Relaxed structures: C2/m Ni3Sn4(001) on Fm-3m NaCl(100)

2 cells of Ni3Sn4(001) on 3 of NaCl(100), with [010] along [011]; the film is strained by −2.9% and −3.0% in the plane and +3.0% along its normal. The learned potential PET-MAD placed the film on the substrate, for up to three pairs of terminations. DFT then relaxed up to 6 Å on each side of the interface, with the rest of the substrate held and the rest of the film rigid, and the same atoms of each slab alone.

The interface (21 Cl, 21 Na, 18 Ni and 24 Sn atoms), relaxed in r2SCAN+rVV10:
84
Lattice="3.9255 0 0 0 11.7764 0 0 0 48" pbc="T T F"
Cl 1.966 1.96 7.361
Cl 1.966 5.886 7.361
Cl 1.966 9.811 7.361
Na 0.003 -0.001 7.468
Na 0.003 3.925 7.468
Na 0.003 7.85 7.468
Cl 0.003 -0.001 10.207
Na 1.974 1.968 10.175
Cl 0.003 3.925 10.207
Na 1.974 5.893 10.175
Cl 0.003 7.85 10.207
Na 1.974 9.819 10.175
Na 0 0 12.974
Cl 1.963 1.963 12.974
Na 0 3.925 12.974
Cl 1.963 5.888 12.974
Na 0 7.851 12.974
Cl 1.963 9.814 12.974
Cl 0 0 15.749
Na 1.963 1.963 15.749
Cl 0 3.925 15.749
Na 1.963 5.888 15.749
Cl 0 7.851 15.749
Na 1.963 9.814 15.749
Na 0 0 18.525
Cl 1.963 1.963 18.525
Na 0 3.925 18.525
Cl 1.963 5.888 18.525
Na 0 7.851 18.525
Cl 1.963 9.814 18.525
Cl 3.922 0.021 21.309
Na 1.959 1.974 21.295
Cl 3.922 3.947 21.338
Na 1.959 5.886 21.329
Cl 3.922 7.837 21.278
Na 1.959 9.834 21.285
Na 3.92 7.896 23.967
Cl 1.957 9.812 24.028
Cl 1.957 2.018 24.082
Na 3.92 3.978 24.117
Na 3.92 11.746 24.098
Cl 1.956 5.907 24.238
Sn 1.95 1.589 27.234
Ni 1.949 5.918 27.179
Sn 3.912 7.616 27.154
Ni 3.913 0.006 27.338
Sn 3.912 4.332 27.687
Sn 1.95 10.201 27.671
Ni 3.912 2.072 28.78
Ni 1.95 7.956 28.763
Sn 1.949 5.654 29.708
Sn 3.912 11.531 29.806
Sn 3.912 8.335 30.33
Sn 1.949 2.486 30.351
Ni 3.912 4.162 30.441
Ni 1.949 10.003 30.485
Ni 1.949 4.482 32.172
Ni 3.912 10.37 32.172
Sn 1.949 0.306 32.289
Sn 3.912 6.194 32.289
Sn 3.912 3 32.944
Sn 1.949 8.889 32.944
Ni 3.912 0.74 33.91
Ni 1.949 6.628 33.91
Sn 1.949 4.37 34.876
Sn 3.911 10.258 34.876
Sn 1.949 1.179 35.527
Sn 3.912 7.068 35.527
Ni 3.911 2.889 35.646
Ni 1.948 8.778 35.646
Ni 1.948 3.219 37.322
Ni 3.911 9.107 37.322
Sn 3.91 4.897 37.481
Sn 1.947 10.785 37.481
Sn 3.91 1.704 38.042
Sn 1.947 7.593 38.042
Ni 1.946 5.278 39.047
Ni 3.909 11.166 39.047
Sn 1.946 3.048 40.162
Sn 3.908 8.936 40.162
Ni 3.908 1.471 40.525
Ni 1.945 7.359 40.525
Sn 3.909 5.734 40.682
Sn 1.946 11.622 40.682

The strained slab of C2/m Ni3Sn4(001) alone (18 Ni and 24 Sn atoms), relaxed in r2SCAN+rVV10:
42
Lattice="3.9255 0 0 0 11.7764 0 0 0 26.88" pbc="T T F"
Sn 1.948 1.706 6.651
Sn 3.911 7.595 6.651
Ni 3.911 0.045 6.826
Ni 1.948 5.934 6.826
Sn 3.911 4.346 7.215
Sn 1.948 10.234 7.216
Ni 3.911 2.088 8.296
Ni 1.948 7.976 8.297
Sn 1.948 5.676 9.304
Sn 3.911 11.565 9.304
Sn 1.948 2.485 9.847
Sn 3.911 8.373 9.847
Ni 3.911 4.157 10
Ni 1.948 10.046 10
Ni 1.948 4.506 11.7
Ni 3.911 10.394 11.7
Sn 1.948 0.33 11.818
Sn 3.911 6.219 11.818
Sn 3.911 3.025 12.472
Sn 1.948 8.913 12.472
Ni 3.911 0.764 13.438
Ni 1.948 6.652 13.438
Sn 1.948 4.394 14.404
Sn 3.911 10.283 14.404
Sn 1.948 1.204 15.055
Sn 3.911 7.092 15.055
Ni 3.91 2.914 15.174
Ni 1.948 8.802 15.174
Ni 1.947 3.243 16.85
Ni 3.91 9.132 16.85
Sn 3.909 4.921 17.009
Sn 1.947 10.809 17.009
Sn 3.909 1.729 17.57
Sn 1.947 7.617 17.57
Ni 1.946 5.303 18.575
Ni 3.908 11.191 18.575
Sn 1.945 3.072 19.69
Sn 3.908 8.961 19.69
Ni 3.907 1.495 20.053
Ni 1.944 7.383 20.053
Sn 3.908 5.759 20.21
Sn 1.946 11.647 20.21
